Relaxed structures from a DFT study of these cases:
- the reaction C2H3O2* → C2H3O* + O* at a full inhibitor layer of acetic acid (bound by AcOH → C2H3O2* + ½ H2; 6.8 per nm²) on bare Co(0001)
- the reaction C2H3O2* → CH3* + CO2 at a full inhibitor layer of acetic acid (bound by AcOH → C2H3O2* + ½ H2; 6.8 per nm²) on bare Co(0001)

They can include metastable forms and reference structures, such as a clean host or a free molecule. Learned potentials proposed many of the starting structures, and made any amorphous part.

A slab (C20Co112H30O20, net moment 202.9 μB), relaxed in r2SCAN+rVV10 with the first 56 atoms held:
182
Lattice="13.0347 0 0 -6.5174 11.2884 0 0 0 27.5" pbc="T T F"
Co 3.724 0.537 6
Co 10.242 0.537 6
Co -0.466 1.344 6
Co 6.052 1.344 6
Co 1.862 2.15 6
Co 8.38 2.15 6
Co 4.19 2.957 6
Co 10.707 2.957 6
Co 0 3.763 6
Co 6.517 3.763 6
Co 2.328 4.569 6
Co 8.845 4.569 6
Co -1.862 5.375 6
Co 4.655 5.375 6
Co 0.465 6.182 6
Co 6.983 6.182 6
Co -3.724 6.988 6
Co 2.793 6.988 6
Co -1.397 7.794 6
Co 5.121 7.794 6
Co 0.931 8.601 6
Co 7.448 8.601 6
Co -3.259 9.407 6
Co 3.259 9.407 6
Co -0.931 10.213 6
Co 5.586 10.213 6
Co -5.121 11.02 6
Co 1.397 11.02 6
Co 5.121 0.269 8.001
Co 11.638 0.269 8.001
Co 0.931 1.075 8.001
Co 7.448 1.075 8.001
Co 3.259 1.881 8.001
Co 9.776 1.881 8.001
Co -0.931 2.688 8.001
Co 5.586 2.688 8.001
Co 1.397 3.494 8.001
Co 7.914 3.494 8.001
Co 3.724 4.3 8.001
Co 10.242 4.3 8.001
Co -0.465 5.107 8.001
Co 6.052 5.107 8.001
Co 1.862 5.913 8.001
Co 8.38 5.913 8.001
Co -2.328 6.719 8.001
Co 4.19 6.719 8.001
Co 0 7.526 8.001
Co 6.517 7.526 8.001
Co -4.19 8.332 8.001
Co 2.328 8.332 8.001
Co -1.862 9.138 8.001
Co 4.655 9.138 8.001
Co 0.466 9.945 8.001
Co 6.983 9.945 8.001
Co -3.724 10.751 8.001
Co 2.793 10.751 8.001
Co -0.467 1.356 10.025
Co 1.876 2.17 10.03
Co 8.396 2.161 10.024
Co 0.463 6.204 10.042
Co 7.003 6.18 10.039
Co 2.818 6.998 10.023
Co 7.466 8.617 10.034
Co 3.28 9.436 10.047
Co 3.739 0.531 10.067
Co 10.248 0.546 10.06
Co 6.041 1.355 10.065
Co 4.216 2.973 10.062
Co 10.723 2.977 10.07
Co 0.007 3.756 10.097
Co 6.525 3.768 10.058
Co 2.334 4.553 10.065
Co 8.866 4.589 10.07
Co -1.854 5.394 10.067
Co 4.644 5.38 10.095
Co -3.698 6.988 10.081
Co -1.388 7.807 10.104
Co 5.11 7.793 10.071
Co 0.922 8.62 10.07
Co -3.233 9.429 10.061
Co -0.914 10.226 10.095
Co 5.598 10.197 10.086
Co -5.113 11.006 10.077
Co 1.412 11.007 10.07
Co 0.958 1.12 11.901
Co 7.447 1.073 11.89
Co 3.253 1.879 11.943
Co 1.902 5.945 11.895
Co 6.553 7.562 11.906
Co 2.346 8.344 11.92
Co 11.658 0.291 11.968
Co 9.77 1.911 11.995
Co -0.949 2.631 12.02
Co 5.622 2.72 12.046
Co 7.94 3.488 11.962
Co 3.699 4.262 12.025
Co 10.283 4.334 12.017
Co -0.432 5.125 11.975
Co 6.07 5.123 11.976
Co 8.359 5.892 12.02
Co 0.03 7.529 12.031
Co -4.195 8.326 11.966
Co 4.637 9.103 12.023
Co -1.867 9.169 12.04
Co -3.744 10.748 12.029
Co 2.827 10.784 12.037
Co 5.117 0.314 12.052
Co 1.381 3.583 12.13
Co -2.313 6.737 12.079
Co 4.281 6.706 12.137
Co 0.498 9.967 12.073
Co 6.957 10.027 12.115
O 2.04 1.796 13.627
O 2.524 7.106 13.59
O 8.733 2.524 13.712
O 7.625 8.198 13.656
O 0.479 4.432 13.796
O 5.255 5.89 13.802
O 6.013 10.896 13.777
O 5.076 0.55 14.009
O 5.84 2.649 14.042
O 10.13 4.237 14.013
O 8.072 6.044 14.045
O -1.971 9.103 13.973
O 0.705 10.081 14.046
O 2.757 10.967 14.021
O -0.78 2.607 14.055
O 3.649 4.361 14.067
O -2.327 6.899 14.052
O 0.361 7.342 14.061
O 4.76 9.071 14.067
O -4.075 10.929 14.056
C 2.175 0.788 14.437
C 1.526 7.142 14.422
C 7.77 7.176 14.445
C 9.328 3.4 14.453
C -0.225 3.622 14.514
C 4.534 5.105 14.527
C 5.364 10.061 14.516
C 5.475 1.579 14.608
C -2.121 8.019 14.592
C 1.73 10.532 14.615
C 1.964 1.102 15.884
C 8.988 3.38 15.91
C 1.869 6.897 15.855
C 7.534 7.45 15.896
H 0.901 1.308 16.028
H 7.904 3.459 16.005
C -0.371 3.987 15.958
H -0.848 4.97 15.997
C 4.832 5.118 15.996
H 2.103 5.835 15.954
H 6.476 7.687 16.022
C 5.378 10.354 15.985
H 11.456 0.053 16.135
C 5.532 1.519 16.113
H 2.514 2.008 16.141
H 5.846 4.737 16.132
H 2.764 7.461 16.12
C -2.025 8.093 16.092
C 1.75 10.533 16.123
H 8.106 8.329 16.195
H 9.294 2.425 16.342
H -0.973 8.247 16.341
H 6.41 10.389 16.337
H 6.57 1.617 16.435
H 0.612 4.069 16.425
H 9.476 4.202 16.427
H 4.809 6.14 16.372
H 8.619 0.208 16.492
H 2.272 0.27 16.513
H 5.131 0.572 16.468
H 4.977 2.351 16.545
H -0.979 3.256 16.485
H 4.126 4.499 16.545
H 7.799 6.59 16.506
H 1.038 7.148 16.509
H -2.578 8.959 16.457
H 4.819 9.606 16.542
H 2.459 9.778 16.467
H 0.763 10.31 16.521
H -2.382 7.177 16.561

A slab (C19Co112H30O18, net moment 202.6 μB), relaxed in r2SCAN+rVV10 with the first 56 atoms held:
179
Lattice="13.0347 0 0 -6.5174 11.2884 0 0 0 27.5" pbc="T T F"
Co 3.724 0.537 6
Co 10.242 0.537 6
Co -0.466 1.344 6
Co 6.052 1.344 6
Co 1.862 2.15 6
Co 8.38 2.15 6
Co 4.19 2.957 6
Co 10.707 2.957 6
Co 0 3.763 6
Co 6.517 3.763 6
Co 2.328 4.569 6
Co 8.845 4.569 6
Co -1.862 5.375 6
Co 4.655 5.375 6
Co 0.465 6.182 6
Co 6.983 6.182 6
Co -3.724 6.988 6
Co 2.793 6.988 6
Co -1.397 7.794 6
Co 5.121 7.794 6
Co 0.931 8.601 6
Co 7.448 8.601 6
Co -3.259 9.407 6
Co 3.259 9.407 6
Co -0.931 10.213 6
Co 5.586 10.213 6
Co -5.121 11.02 6
Co 1.397 11.02 6
Co 5.121 0.269 8.001
Co 11.638 0.269 8.001
Co 0.931 1.075 8.001
Co 7.448 1.075 8.001
Co 3.259 1.881 8.001
Co 9.776 1.881 8.001
Co -0.931 2.688 8.001
Co 5.586 2.688 8.001
Co 1.397 3.494 8.001
Co 7.914 3.494 8.001
Co 3.724 4.3 8.001
Co 10.242 4.3 8.001
Co -0.465 5.107 8.001
Co 6.052 5.107 8.001
Co 1.862 5.913 8.001
Co 8.38 5.913 8.001
Co -2.328 6.719 8.001
Co 4.19 6.719 8.001
Co 0 7.526 8.001
Co 6.517 7.526 8.001
Co -4.19 8.332 8.001
Co 2.328 8.332 8.001
Co -1.862 9.138 8.001
Co 4.655 9.138 8.001
Co 0.466 9.945 8.001
Co 6.983 9.945 8.001
Co -3.724 10.751 8.001
Co 2.793 10.751 8.001
Co 10.254 0.548 10.027
Co -0.464 1.363 10.03
Co 1.878 2.17 10.035
Co 0.463 6.201 10.042
Co 2.817 7.002 10.035
Co 5.117 7.782 10.029
Co 7.469 8.613 10.014
Co 3.263 9.43 10.01
Co 5.617 10.221 10.018
Co 3.749 0.543 10.083
Co 6.069 1.348 10.116
Co 8.38 2.163 10.088
Co 4.213 2.974 10.063
Co 10.714 2.976 10.076
Co -0.004 3.753 10.084
Co 6.529 3.761 10.074
Co 2.332 4.563 10.061
Co 8.856 4.573 10.11
Co -1.868 5.383 10.076
Co 4.647 5.38 10.099
Co 7.013 6.168 10.053
Co -3.704 6.976 10.081
Co -1.387 7.802 10.103
Co 0.924 8.618 10.07
Co -3.227 9.429 10.065
Co -0.914 10.225 10.091
Co -5.091 11.02 10.058
Co 1.394 11.044 10.103
Co 0.926 1.089 11.91
Co 1.893 5.961 11.912
Co 6.529 7.557 11.893
Co -4.159 8.333 11.946
Co 2.371 8.368 11.938
Co 4.679 9.142 11.878
Co 11.688 0.246 11.959
Co 9.806 1.845 11.978
Co 3.198 1.884 11.972
Co -0.922 2.646 12.021
Co 5.552 2.705 12.037
Co 3.674 4.295 12.023
Co -0.446 5.124 11.965
Co 6.05 5.13 11.986
Co 0.034 7.523 12.026
Co 0.515 9.951 12.046
Co 6.963 9.98 11.995
Co 2.864 10.733 11.98
Co -3.746 10.75 12.029
Co 5.107 0.282 12.067
Co 7.476 1.079 12.085
Co 7.898 3.501 12.053
Co 1.381 3.583 12.078
Co 10.246 4.272 12.06
Co 8.365 5.942 12.057
Co -2.306 6.708 12.068
Co 4.279 6.764 12.141
Co -1.856 9.152 12.055
O 7.511 8.404 13.529
C 10.418 0.468 13.611
O 2.539 7.189 13.616
O 2.117 1.776 13.733
O 0.526 4.478 13.74
O 5.262 5.918 13.78
H 11.468 0.344 13.952
O 4.933 0.473 14.025
O 5.415 2.652 13.987
O 7.949 3.617 14.009
O 10.113 4.161 14.02
O -2.287 6.831 14.036
O -1.977 9.045 13.999
O 0.895 9.967 13.996
O -4.196 10.855 14.023
O 7.629 0.898 14.079
H 10.065 1.405 14.067
O -0.708 2.653 14.056
O 3.557 4.507 14.071
O 8.085 6.337 14.118
O 0.361 7.332 14.053
H 3.345 10.925 14.071
C 2.03 0.702 14.444
C 1.531 7.231 14.435
C 7.692 7.466 14.42
C -0.156 3.678 14.491
C 4.504 5.173 14.518
C 5.116 1.587 14.584
C 9.024 3.894 14.597
C -2.131 7.948 14.596
C 1.033 11.056 14.621
H 0.398 0.754 15.773
C 1.486 0.853 15.835
C 7.39 7.867 15.826
C -0.276 4.075 15.926
H -0.828 5.019 15.947
C 1.877 7.125 15.885
H 6.344 8.179 15.877
H 5.849 4.704 16.049
C 4.857 5.156 15.972
C 4.935 1.663 16.076
C 9.036 3.874 16.101
H 2.239 6.113 16.072
H 2.689 7.815 16.117
C -2.11 7.985 16.101
H -5.037 8.738 16.08
C 1.171 10.958 16.118
H 1.708 1.839 16.237
H 4.055 2.274 16.284
H 0.714 4.253 16.348
H 9.573 2.982 16.435
H 4.924 6.175 16.355
H -1.072 7.873 16.42
H 2.084 10.405 16.352
H 1.875 0.07 16.483
H 4.799 0.671 16.503
H 5.794 2.16 16.527
H -0.81 3.32 16.499
H 8.022 3.845 16.494
H 9.57 4.747 16.475
H 7.577 7.049 16.517
H -2.692 7.165 16.52
H 1.014 7.327 16.514
H -2.475 8.947 16.461
H 0.331 10.391 16.521
H 7.738 0.655 16.575
H 4.141 4.578 16.551
